Relaxed structures from a DFT study of interstitial H in amorphous InGaZnO4 of low density (5.24 g/cm³)

They can include metastable forms and reference structures, such as a clean host or a free molecule. Learned potentials proposed many of the starting structures, and made any amorphous part.

A periodic cell (Ga24HIn24O96Zn24, charge +1), relaxed in HSE06:
169
Lattice="13.1051 0 0 0 13.1051 0 0 0 13.1051" pbc="T T T"
Zn 10.691 4.547 0.099
Ga 9.689 7.666 0.146
O 5.704 12.61 0.061
Zn 4.931 1.996 0.17
O 0.271 10.475 0.206
O 1.323 5.426 0.323
O 11.426 8.174 0.325
O 5.139 4.107 0.379
O 9.332 5.915 0.537
Zn 7.558 10.127 0.545
In 2.527 7.125 0.62
O 5.673 9.491 0.623
Ga 4.679 11.065 0.587
Zn 12.472 12.089 0.666
O 3.152 1.372 0.764
O 2.868 11.279 0.839
O 10.79 0.034 0.957
O 6.609 6.628 1.192
O 8.749 8.776 1.248
O 8.092 11.881 1.26
O 10.18 3.228 1.535
O 6.33 2.023 1.596
Ga 0.496 4.36 1.619
O 12.012 5.418 1.743
Zn 11.478 1.756 1.823
In 1.505 0.841 1.852
Ga 8.118 5.971 1.91
Zn 5.487 8.02 1.878
O 1.248 8.255 1.908
In 12.505 7.471 1.997
Zn 1.43 10.305 1.981
O 0.226 2.542 2.072
Ga 5.628 3.738 2.086
In 6.471 13.036 2.155
O 3.756 7.062 2.31
Ga 9.506 12.605 2.265
In 8.399 2.626 2.424
O 5.062 11.507 2.491
O 0.312 12.165 2.476
O 7.298 4.391 2.556
Zn 9.918 9.296 2.627
O 8.278 0.709 3.045
O 1.279 5.067 3.223
In 10.761 4.679 3.276
O 10.144 11.196 3.343
O 4.429 3.821 3.427
O 9.199 6.194 3.379
O 11.386 8.382 3.433
O 10.972 0.849 3.494
H 12.703 2.806 3.54
Zn 3.22 5.411 3.472
O 2.541 10.227 3.613
O 2.478 0.672 3.654
O 5.591 8.598 3.831
In 3.364 8.403 3.946
In 3.605 12.08 3.92
Zn 5.876 10.461 4.036
O 5.407 0.592 4.073
In 12.195 12.398 4.121
O 12.229 3.312 4.246
O 9.271 3.449 4.191
O 7.377 11.58 4.25
O 8.767 8.877 4.43
Zn 8.163 4.969 4.699
Ga 8.919 10.72 4.702
Ga 0.432 4.588 4.824
O 11.769 5.801 4.812
In 4.724 2.361 4.941
Zn 10.422 1.976 5.005
O 3.362 6.66 5.002
In 10.362 7.477 5.021
Zn 7.07 7.945 4.951
Ga 1.75 1.422 5.189
In 7.138 0.302 5.312
O 1.861 3.27 5.275
O 6.737 6.041 5.404
O 4.472 10.945 5.44
O 0.29 0.453 5.55
O 11.596 11.745 5.921
O 9.046 0.807 5.99
O 6.682 2.337 5.986
Zn 4.832 5.925 5.962
O 3.313 1.119 6.149
O 9.4 5.92 6.177
O 4.367 3.965 6.329
O 8.943 10.973 6.487
O 10.466 2.996 6.731
O 0.288 4.766 6.66
In 11.221 4.883 6.713
Ga 2.55 3.932 6.899
O 10.538 8.577 6.941
Zn 10.03 12.511 6.897
O 7.428 8.323 6.965
O 6.259 12.571 7.05
Ga 4.816 11.423 7.141
Ga 12.847 12.595 7.132
In 8.568 2.479 7.279
In 7.714 6.213 7.4
Ga 8.894 9.391 7.399
Zn 5.757 3.332 7.514
O 2.654 5.511 7.801
O 5.436 6.531 7.824
Ga 2.806 0.856 7.917
O 0.209 10.92 7.857
In 12.224 9.247 7.993
O 7.454 4.183 8.07
O 11.313 0.056 8.2
Zn 0.668 5.936 8.176
Zn 5.7 8.381 8.179
O 1.103 0.228 8.283
O 2.363 2.682 8.3
O 0.573 7.839 8.293
O 3.786 12.442 8.344
O 5.211 10.165 8.415
Ga 6.239 0.375 8.615
O 5.093 1.831 8.638
O 11.435 5.666 8.61
O 7.922 1.077 8.72
Ga 4.019 5.914 8.937
O 8.467 10.051 9.047
O 12.406 2.85 9.172
O 8.589 6.584 9.312
Ga 11.319 1.405 9.377
Zn 1.14 11.683 9.389
Ga 1.064 3.16 9.517
O 9.812 2.577 9.66
O 4.941 4.496 9.704
Zn 11.03 4.12 9.77
O 3.507 7.472 9.778
Zn 6.681 10.422 9.779
O 11.16 9.008 9.861
Zn 7.057 4.646 9.973
O 1.029 4.95 9.952
In 10.694 6.978 10.024
In 1.526 8.05 10.128
Zn 4.179 11.798 10.162
O 6.117 12.414 10.159
Ga 5.111 2.749 10.253
O 6.28 8.446 10.264
Ga 8.317 1.786 10.387
O 0.824 10.04 10.509
Ga 7.645 7.332 10.705
O 6.921 2.878 10.809
In 9.499 10.105 10.769
O 2.361 12.315 10.863
O 1.242 2.248 11.091
O 11.512 0.95 11.175
O 12.942 7.365 11.187
O 10.994 5.315 11.334
In 4.506 8.449 11.44
O 4.355 1.709 11.464
O 6.951 5.839 11.491
O 9.173 8.053 11.505
O 8.473 0.456 11.649
O 4.273 10.506 11.611
In 0.064 5.351 11.724
O 7.662 10.714 11.689
In 12.319 9.364 11.867
O 10.871 11.019 11.922
Ga 7.009 12.439 11.879
In 2.509 0.905 11.986
Ga 12.803 1.907 12.061
O 2.394 8.49 12.129
In 2.086 10.609 12.151
Zn 10.265 12.888 12.16
O 4.356 6.8 12.632
O 12.445 3.566 12.771
Ga 5.764 5.71 12.895
O 0.482 0.553 13.092

A periodic cell (Ga24HIn24O96Zn24, charge -1), relaxed in r2SCAN:
169
Lattice="13.1051 0 0 0 13.1051 0 0 0 13.1051" pbc="T T T"
O 0.538 0.455 0.028
Ga 9.7 7.621 0.044
Zn 10.664 4.535 0.148
O 5.732 12.644 0.097
Zn 4.998 1.651 0.195
O 1.243 5.53 0.197
O 0.275 10.448 0.202
O 5.166 4.033 0.287
O 11.405 8.215 0.269
O 9.322 5.88 0.499
In 2.524 7.152 0.534
O 5.663 9.416 0.526
Zn 7.584 10.076 0.527
Ga 4.699 11.045 0.566
O 3.173 1.335 0.842
Zn 12.482 12.056 0.753
O 2.898 11.245 0.915
O 10.827 13.033 0.978
O 0.138 2.776 1.146
O 6.598 6.608 1.121
O 8.728 8.682 1.225
O 8.13 11.798 1.304
O 6.387 1.931 1.567
O 10.283 3.254 1.649
Ga 0.513 4.527 1.561
O 11.997 5.513 1.713
Zn 5.492 7.985 1.843
In 1.475 0.857 1.929
Ga 8.097 5.956 1.873
O 1.289 8.23 1.95
Ga 5.651 3.632 1.984
In 12.475 7.572 1.957
Zn 1.41 10.284 2.021
O 3.773 6.967 2.226
In 6.544 12.949 2.237
Ga 9.589 12.601 2.275
Zn 11.862 2.067 2.432
In 8.472 2.592 2.425
O 7.308 4.343 2.471
O 5.147 11.377 2.479
Zn 9.855 9.277 2.604
O 0.321 11.931 2.558
O 8.332 0.673 3.073
O 1.352 4.931 3.161
H 0.394 1.461 3.253
In 10.744 4.746 3.307
O 4.472 3.738 3.362
Zn 3.293 5.306 3.392
O 9.125 6.205 3.381
O 11.341 8.412 3.434
O 10.162 11.154 3.378
O 10.953 0.763 3.561
O 2.546 10.13 3.646
O 2.678 0.559 3.65
O 5.571 8.531 3.782
In 3.312 8.279 3.868
In 3.655 11.924 3.89
O 5.468 0.552 4.081
O 12.128 3.323 4.066
Zn 5.927 10.365 4.094
O 9.215 3.432 4.247
In 12.194 12.288 4.174
O 7.37 11.56 4.265
O 8.726 8.874 4.439
Ga 0.481 4.265 4.696
Zn 8.101 4.931 4.694
Ga 8.93 10.722 4.722
In 4.653 2.298 4.926
O 11.714 5.878 4.863
O 3.331 6.54 4.932
Zn 7.032 7.909 4.935
Zn 10.434 1.972 5.015
In 10.306 7.471 5.045
Ga 1.779 1.248 5.111
O 1.916 3.097 5.197
In 7.142 0.292 5.355
O 6.659 6.006 5.365
O 4.531 10.884 5.481
O 0.331 0.311 5.591
O 9.043 0.799 6.03
O 6.645 2.332 6.028
Zn 4.757 5.859 5.979
O 11.555 11.702 6.028
O 3.312 1.043 6.191
O 9.335 5.87 6.197
O 4.269 3.923 6.327
O 0.447 4.674 6.54
O 8.916 10.989 6.51
O 10.496 2.949 6.739
In 11.258 4.831 6.659
Ga 2.392 3.951 6.884
O 7.342 8.337 6.928
O 10.47 8.543 7.013
Zn 10.016 12.528 6.98
O 6.238 12.579 7.101
Ga 4.776 11.443 7.183
Ga 12.834 12.621 7.206
In 8.56 2.518 7.27
In 7.617 6.204 7.36
Ga 8.806 9.393 7.402
Zn 5.676 3.312 7.508
O 2.638 5.554 7.786
O 5.399 6.497 7.824
O 0.319 10.953 7.832
In 12.23 9.342 7.915
Ga 2.784 0.909 7.96
O 7.382 4.176 8.089
Zn 0.617 5.95 8.145
O 0.553 7.878 8.238
Zn 5.576 8.356 8.225
O 11.306 0.088 8.287
O 1.067 0.31 8.368
O 2.331 2.735 8.357
O 5.182 10.164 8.434
O 3.712 12.434 8.39
O 11.565 5.646 8.518
Ga 6.267 0.421 8.641
O 7.954 1.111 8.741
O 5.055 1.83 8.677
Ga 3.972 5.9 8.97
O 8.4 10.082 9.042
O 12.406 2.917 9.129
O 8.529 6.703 9.205
Zn 1.218 11.744 9.394
Ga 11.389 1.448 9.501
Ga 1.034 3.211 9.621
In 10.592 7.087 9.649
O 3.585 7.55 9.73
O 9.848 2.628 9.753
O 4.883 4.487 9.773
O 11.161 9.085 9.786
Zn 6.621 10.449 9.79
O 1.03 5.037 9.935
Zn 11.095 4.158 10.027
Zn 7.003 4.617 9.967
In 1.615 8.158 10.038
O 6.144 12.463 10.184
Ga 5.073 2.733 10.321
O 6.263 8.467 10.256
Zn 4.189 11.979 10.255
Ga 8.351 1.811 10.422
O 0.891 10.125 10.473
Ga 7.633 7.351 10.686
In 9.475 10.157 10.747
O 6.899 2.856 10.83
O 2.369 12.401 10.904
O 10.871 5.754 11.191
O 0.038 7.548 11.224
O 11.627 0.981 11.283
O 1.194 2.43 11.277
O 6.97 5.828 11.446
O 4.349 1.592 11.472
O 9.091 8.149 11.484
In 4.574 8.53 11.523
In 13.029 5.544 11.627
O 8.52 0.467 11.678
O 4.331 10.628 11.652
O 7.63 10.726 11.701
In 12.323 9.417 11.799
O 10.886 11.043 11.862
Ga 7.05 12.466 11.908
In 2.418 0.988 12.06
O 11.945 3.705 12.091
O 2.504 8.603 12.129
In 2.083 10.697 12.184
Zn 10.358 12.93 12.2
Ga 12.784 2.051 12.379
O 4.337 6.741 12.53
Ga 5.745 5.659 12.841

A periodic cell (Ga24HIn24O96Zn24, charge -1), relaxed in HSE06:
169
Lattice="13.1051 0 0 0 13.1051 0 0 0 13.1051" pbc="T T T"
Ga 9.68 7.635 0.046
O 0.545 0.484 0.058
Zn 10.662 4.546 0.132
O 5.721 12.627 0.087
Zn 4.989 1.608 0.189
O 1.254 5.523 0.197
O 0.269 10.465 0.178
O 5.144 4.06 0.301
O 11.384 8.223 0.253
O 9.318 5.893 0.491
In 2.511 7.157 0.535
Zn 7.562 10.067 0.515
O 5.656 9.434 0.555
Ga 4.697 11.046 0.576
O 3.162 1.317 0.827
Zn 12.512 12.078 0.769
O 2.897 11.184 0.924
O 10.81 12.971 0.957
O 0.146 2.784 1.175
O 6.593 6.605 1.151
O 8.726 8.698 1.218
O 8.07 11.789 1.3
O 6.382 1.922 1.533
O 10.281 3.286 1.642
Ga 0.519 4.539 1.569
O 12.006 5.523 1.718
Zn 5.48 7.989 1.847
In 1.491 0.905 1.945
Ga 8.097 5.931 1.863
In 12.439 7.575 1.937
O 1.234 8.219 1.882
Ga 5.653 3.61 1.973
Zn 1.377 10.245 2
O 3.748 6.996 2.237
Ga 9.551 12.554 2.215
In 6.533 12.979 2.26
Zn 11.85 2.128 2.432
In 8.494 2.597 2.417
O 7.318 4.315 2.433
O 5.113 11.426 2.503
Zn 9.837 9.282 2.613
O 0.351 11.953 2.566
O 8.376 0.679 3.002
O 1.365 4.928 3.166
H 0.518 1.536 3.334
In 10.748 4.773 3.307
O 4.5 3.739 3.371
Zn 3.304 5.3 3.39
O 9.12 6.205 3.364
O 11.326 8.405 3.419
O 10.139 11.164 3.36
O 2.736 0.527 3.634
O 11.012 0.816 3.567
O 2.484 10.043 3.663
O 5.568 8.569 3.8
In 3.534 11.822 3.844
In 3.353 8.256 3.907
O 5.577 0.658 4.076
O 12.134 3.368 4.06
Zn 5.906 10.42 4.101
O 9.223 3.45 4.225
In 12.223 12.347 4.162
O 7.373 11.587 4.283
O 8.727 8.891 4.449
Ga 0.5 4.261 4.699
Zn 8.131 4.958 4.702
Ga 8.931 10.743 4.719
In 4.705 2.319 4.948
O 11.684 5.907 4.869
O 3.357 6.526 4.942
Zn 7.035 7.915 4.936
Zn 10.419 1.994 5.014
In 10.307 7.495 5.046
Ga 1.818 1.248 5.071
O 1.916 3.098 5.215
In 7.149 0.305 5.389
O 6.67 6.014 5.375
O 4.489 10.929 5.466
O 0.42 0.255 5.586
O 9.042 0.817 6.032
Zn 4.776 5.842 5.993
O 11.553 11.763 5.985
O 6.671 2.347 6.085
O 3.331 1.074 6.184
O 9.33 5.902 6.196
O 4.287 3.914 6.341
O 0.431 4.683 6.529
O 8.932 10.994 6.505
In 11.251 4.852 6.646
O 10.463 2.991 6.735
Ga 2.41 3.926 6.889
O 7.355 8.335 6.933
O 10.482 8.568 6.985
Zn 10.023 12.545 6.972
O 6.235 12.583 7.108
Ga 4.763 11.461 7.173
Ga 12.835 12.601 7.188
In 8.553 2.524 7.286
In 7.623 6.205 7.365
Ga 8.817 9.399 7.389
Zn 5.686 3.321 7.549
O 2.644 5.52 7.795
O 5.4 6.502 7.832
O 0.257 10.927 7.841
Ga 2.757 0.889 7.93
In 12.231 9.288 7.943
O 7.401 4.196 8.11
Zn 0.625 5.931 8.135
O 0.569 7.859 8.25
Zn 5.608 8.367 8.204
O 11.316 0.088 8.283
O 1.064 0.27 8.357
O 2.315 2.708 8.351
O 5.181 10.17 8.402
O 3.714 12.446 8.385
O 11.535 5.642 8.511
Ga 6.271 0.422 8.649
O 7.955 1.116 8.749
O 5.081 1.834 8.703
Ga 3.976 5.894 8.969
O 8.405 10.074 9.031
O 12.413 2.891 9.134
O 8.51 6.703 9.216
Zn 1.182 11.722 9.4
Ga 11.395 1.429 9.511
Ga 1.034 3.197 9.621
In 10.562 7.044 9.675
O 9.86 2.604 9.782
O 4.884 4.477 9.769
O 3.558 7.519 9.751
O 11.147 9.024 9.784
Zn 6.622 10.455 9.771
O 1.01 5.018 9.932
Zn 11.113 4.139 10.008
Zn 7.001 4.616 9.991
In 1.603 8.141 10.053
O 6.141 12.454 10.184
Ga 5.083 2.729 10.339
O 6.244 8.475 10.252
Zn 4.178 11.978 10.255
Ga 8.352 1.802 10.433
O 0.887 10.103 10.476
Ga 7.605 7.357 10.686
In 9.467 10.122 10.732
O 6.909 2.853 10.845
O 2.355 12.383 10.922
O 10.887 5.719 11.193
O 0.042 7.537 11.246
O 11.644 0.972 11.291
O 1.2 2.413 11.273
O 4.333 1.595 11.471
O 6.941 5.847 11.457
O 9.069 8.137 11.483
In 4.547 8.525 11.498
In 13.044 5.534 11.63
O 4.317 10.61 11.645
O 8.514 0.449 11.675
O 7.639 10.718 11.69
In 12.322 9.409 11.798
O 10.89 11.023 11.791
Ga 7.049 12.446 11.91
In 2.412 0.977 12.055
O 11.978 3.706 12.11
O 2.494 8.593 12.122
In 2.086 10.677 12.184
Zn 10.367 12.903 12.174
Ga 12.794 2.052 12.38
O 4.344 6.783 12.569
Ga 5.734 5.676 12.866

A periodic cell (Ga24HIn24O96Zn24, charge -1), relaxed in r2SCAN:
169
Lattice="13.1051 0 0 0 13.1051 0 0 0 13.1051" pbc="T T T"
Zn 5.127 1.78 0.016
Zn 10.706 4.592 0.149
O 5.681 12.668 0.088
O 5.249 4.095 0.243
O 1.375 5.453 0.249
Ga 9.628 7.691 0.186
O 0.283 10.529 0.196
O 11.384 8.188 0.322
O 9.295 5.925 0.568
In 2.546 7.147 0.598
Zn 7.578 10.252 0.62
O 3.32 1.376 0.657
O 5.675 9.667 0.759
Ga 4.665 11.21 0.839
O 2.854 11.318 0.813
Zn 12.538 12.161 0.77
O 10.84 13.03 1.002
O 6.621 6.667 1.224
O 8.716 8.841 1.272
O 8.098 11.979 1.354
O 6.463 2.008 1.458
O 10.288 3.258 1.571
Ga 0.535 4.436 1.574
O 12.011 5.457 1.72
In 1.695 0.882 1.785
O 1.208 8.254 1.816
O 0.498 2.619 1.893
Zn 5.511 8.088 1.86
Zn 1.41 10.271 1.913
Ga 5.654 3.67 1.96
Ga 8.098 5.968 1.992
In 12.461 7.496 2.026
O 3.796 7.071 2.275
In 6.51 13.097 2.316
Zn 11.799 2.169 2.409
In 8.484 2.634 2.357
Ga 9.638 12.682 2.378
O 0.548 12.225 2.474
O 7.278 4.364 2.592
Zn 9.886 9.377 2.654
O 4.891 11.742 2.667
O 8.361 0.768 3.155
O 4.335 3.848 3.181
O 1.269 5.19 3.168
In 10.731 4.78 3.343
Zn 3.214 5.421 3.377
O 9.209 6.278 3.394
O 11.346 8.44 3.45
O 10.052 11.191 3.418
O 11.023 0.811 3.526
O 2.533 10.053 3.5
O 2.695 0.871 3.606
O 5.596 8.677 3.836
In 3.429 8.325 3.965
O 5.629 1.042 4.069
O 12.125 3.369 4.141
Zn 5.744 10.585 4.08
In 3.123 11.964 4.137
O 9.297 3.431 4.177
O 7.245 11.724 4.34
In 12.672 12.79 4.266
O 8.672 8.926 4.448
In 4.136 2.333 4.627
Ga 0.42 4.477 4.681
Ga 8.776 10.791 4.7
Zn 7.847 4.492 4.867
O 11.814 5.932 4.854
Zn 7.048 7.895 4.905
Ga 1.402 1.435 5.034
Zn 10.471 2.019 5.038
O 3.383 6.573 4.988
In 10.255 7.472 4.995
O 1.973 3.272 5.078
In 7.217 0.63 5.301
O 6.724 5.992 5.382
O 1.326 11.816 5.367
O 4.365 10.946 5.478
H 1.236 10.889 5.619
O 7.148 2.8 5.947
Zn 4.837 5.832 5.953
O 11.635 12.338 5.97
O 9.098 0.903 6.094
O 3.017 1.032 6.051
O 4.322 3.862 6.219
O 9.4 5.858 6.2
O 9.012 10.994 6.489
O 0.434 4.662 6.576
In 11.284 4.918 6.655
O 10.623 2.998 6.796
Ga 2.461 3.931 6.815
O 7.397 8.328 6.938
O 10.474 8.56 6.931
Zn 9.934 12.583 7.015
O 6.212 12.766 6.98
Ga 4.825 11.54 7.108
Zn 5.839 3.325 7.287
In 8.722 2.6 7.449
In 7.733 6.217 7.395
Ga 8.851 9.407 7.39
Ga 12.663 12.506 7.429
Ga 2.626 0.818 7.806
O 2.683 5.48 7.77
O 5.428 6.535 7.803
O 0.095 10.822 7.925
In 12.155 9.104 8.022
Zn 0.69 5.895 8.119
Zn 5.685 8.415 8.104
O 2.293 2.65 8.239
O 7.429 4.254 8.206
O 0.61 7.803 8.235
O 0.947 0.208 8.327
O 5.253 10.231 8.329
O 3.718 12.505 8.305
O 5.197 1.953 8.543
O 11.146 13.018 8.514
Ga 6.27 0.447 8.617
O 11.529 5.69 8.584
O 7.978 1.07 8.764
Ga 4.024 5.903 8.919
O 8.419 10.097 9.031
O 12.385 2.8 9.171
O 8.658 6.722 9.267
Zn 1.118 11.612 9.42
Ga 11.28 1.392 9.538
Ga 1.043 3.148 9.508
O 9.787 2.624 9.677
Zn 11.07 4.14 9.728
O 3.479 7.48 9.711
Zn 6.629 10.453 9.778
O 4.877 4.58 9.878
O 1.023 4.952 9.906
O 11.124 9.014 9.872
Zn 6.999 4.675 10.04
In 10.696 6.973 10.052
In 1.496 8.021 10.117
Zn 4.155 11.849 10.098
O 6.106 12.451 10.138
Ga 5.102 2.793 10.19
O 6.271 8.465 10.183
Ga 8.299 1.802 10.443
O 0.801 10.014 10.516
Ga 7.666 7.394 10.66
In 9.464 10.148 10.757
O 2.326 12.329 10.805
O 6.896 2.885 10.859
O 1.219 2.302 11.115
O 12.88 7.365 11.152
O 11.463 1.042 11.338
O 4.413 1.601 11.314
O 10.954 5.293 11.317
In 4.483 8.453 11.343
O 4.237 10.485 11.434
O 7.007 5.908 11.49
O 9.149 8.104 11.536
O 8.46 0.46 11.692
In 0.057 5.355 11.697
O 7.616 10.729 11.711
In 2.528 0.937 11.919
In 12.285 9.398 11.9
O 10.859 11.041 11.885
Ga 6.975 12.454 11.891
O 2.376 8.478 12.088
In 2.126 10.616 12.12
Ga 12.82 1.944 12.204
Zn 10.247 12.887 12.287
O 4.423 6.882 12.64
O 12.453 3.644 12.777
Ga 5.811 5.751 12.892
O 0.59 0.542 13.062

A periodic cell (Ga24HIn24O96Zn24, charge -1), relaxed in HSE06:
169
Lattice="13.1051 0 0 0 13.1051 0 0 0 13.1051" pbc="T T T"
Zn 5.116 1.671 0.032
Zn 10.706 4.595 0.146
O 5.682 12.654 0.064
O 5.235 4.128 0.248
Ga 9.628 7.702 0.179
O 0.293 10.535 0.182
O 1.374 5.462 0.252
O 11.382 8.198 0.31
O 9.304 5.939 0.567
In 2.544 7.155 0.593
Zn 7.586 10.261 0.621
O 3.299 1.316 0.655
O 5.694 9.695 0.796
O 2.878 11.241 0.806
Zn 12.567 12.172 0.785
Ga 4.68 11.22 0.868
O 10.833 12.976 0.994
O 6.632 6.676 1.236
O 8.736 8.858 1.261
O 8.075 11.992 1.371
O 6.442 1.992 1.456
O 10.283 3.27 1.573
Ga 0.548 4.471 1.598
O 12.021 5.474 1.732
In 1.681 0.925 1.804
O 1.192 8.245 1.794
O 0.5 2.654 1.892
Ga 5.651 3.66 1.938
Zn 5.51 8.095 1.856
Zn 1.429 10.252 1.902
Ga 8.103 5.954 1.983
In 12.446 7.515 2.009
In 6.526 0.005 2.349
O 3.782 7.093 2.274
Zn 11.8 2.209 2.427
In 8.491 2.644 2.362
Ga 9.633 12.678 2.369
O 7.284 4.347 2.549
O 0.572 12.261 2.485
Zn 9.884 9.383 2.663
O 4.887 11.783 2.677
O 8.38 0.785 3.143
O 4.345 3.844 3.179
O 1.28 5.195 3.192
In 10.734 4.801 3.346
Zn 3.229 5.429 3.38
O 9.201 6.271 3.391
O 11.338 8.427 3.441
O 10.027 11.196 3.418
O 11.039 0.824 3.519
O 2.529 10.041 3.519
O 2.718 0.881 3.607
O 5.591 8.697 3.847
In 3.444 8.329 3.968
O 5.666 1.074 4.084
O 12.126 3.398 4.138
Zn 5.728 10.611 4.087
In 3.099 11.962 4.125
O 9.305 3.447 4.164
In 12.69 12.837 4.271
O 7.245 11.738 4.357
O 8.672 8.927 4.457
In 4.155 2.335 4.619
Ga 0.424 4.482 4.695
Ga 8.768 10.793 4.702
Zn 7.885 4.513 4.9
O 11.783 5.948 4.862
Zn 7.043 7.894 4.907
Ga 1.427 1.445 5.027
Zn 10.452 2.027 5.033
O 3.404 6.589 4.985
In 10.247 7.476 4.991
O 1.968 3.281 5.097
In 7.22 0.635 5.326
O 6.724 5.994 5.393
O 1.326 11.815 5.357
O 4.353 10.991 5.473
H 1.239 10.882 5.575
O 7.17 2.804 5.972
Zn 4.84 5.826 5.961
O 11.654 12.35 5.956
O 9.096 0.906 6.099
O 3.019 1.061 6.058
O 4.338 3.842 6.216
O 9.382 5.861 6.194
O 9.022 10.986 6.486
O 0.4 4.674 6.573
In 11.27 4.929 6.65
O 10.597 3.022 6.791
Ga 2.492 3.897 6.822
O 7.407 8.318 6.941
O 10.481 8.56 6.921
Zn 9.948 12.581 6.993
O 6.209 12.78 6.988
Ga 4.825 11.552 7.107
Zn 5.853 3.319 7.305
In 7.733 6.215 7.401
Ga 8.858 9.401 7.383
Ga 12.658 12.482 7.429
In 8.722 2.6 7.463
Ga 2.616 0.804 7.801
O 2.688 5.447 7.766
O 5.418 6.531 7.809
O 0.064 10.801 7.936
In 12.151 9.077 8.024
Zn 0.702 5.888 8.104
Zn 5.7 8.413 8.095
O 2.276 2.633 8.241
O 7.439 4.264 8.218
O 0.607 7.793 8.244
O 0.951 0.175 8.314
O 5.266 10.232 8.3
O 3.723 12.514 8.303
O 11.15 13.019 8.504
Ga 6.271 0.452 8.625
O 5.209 1.958 8.569
O 11.493 5.686 8.575
O 7.973 1.081 8.769
Ga 4.022 5.888 8.916
O 8.427 10.083 9.026
O 12.381 2.784 9.172
O 8.642 6.723 9.27
Zn 1.104 11.598 9.428
Ga 11.277 1.382 9.538
Ga 1.032 3.145 9.507
O 9.789 2.611 9.688
Zn 11.075 4.132 9.724
O 3.45 7.444 9.716
Zn 6.631 10.448 9.765
O 4.869 4.566 9.876
O 1.001 4.941 9.905
O 11.122 8.972 9.864
In 10.673 6.953 10.043
Zn 6.986 4.668 10.055
In 1.481 8.014 10.121
Zn 4.149 11.861 10.1
O 6.109 12.445 10.133
Ga 5.102 2.786 10.217
O 6.262 8.461 10.174
Ga 8.299 1.798 10.449
O 0.805 10 10.521
Ga 7.653 7.395 10.66
In 9.467 10.118 10.744
O 2.319 12.321 10.822
O 6.898 2.877 10.867
O 1.213 2.293 11.107
O 12.897 7.364 11.172
O 11.47 1.03 11.332
O 4.387 1.6 11.325
O 10.962 5.301 11.306
In 4.464 8.432 11.306
O 4.218 10.448 11.379
O 6.987 5.921 11.492
O 9.135 8.099 11.533
O 8.462 0.451 11.685
In 0.059 5.36 11.699
O 7.636 10.726 11.704
O 10.867 11.022 11.832
In 2.504 0.934 11.919
In 12.293 9.399 11.899
Ga 6.986 12.44 11.879
O 2.374 8.462 12.078
In 2.141 10.593 12.111
Ga 12.812 1.952 12.194
Zn 10.26 12.864 12.273
O 12.444 3.651 12.749
O 4.441 6.929 12.667
Ga 5.809 5.772 12.909
O 0.582 0.575 13.079
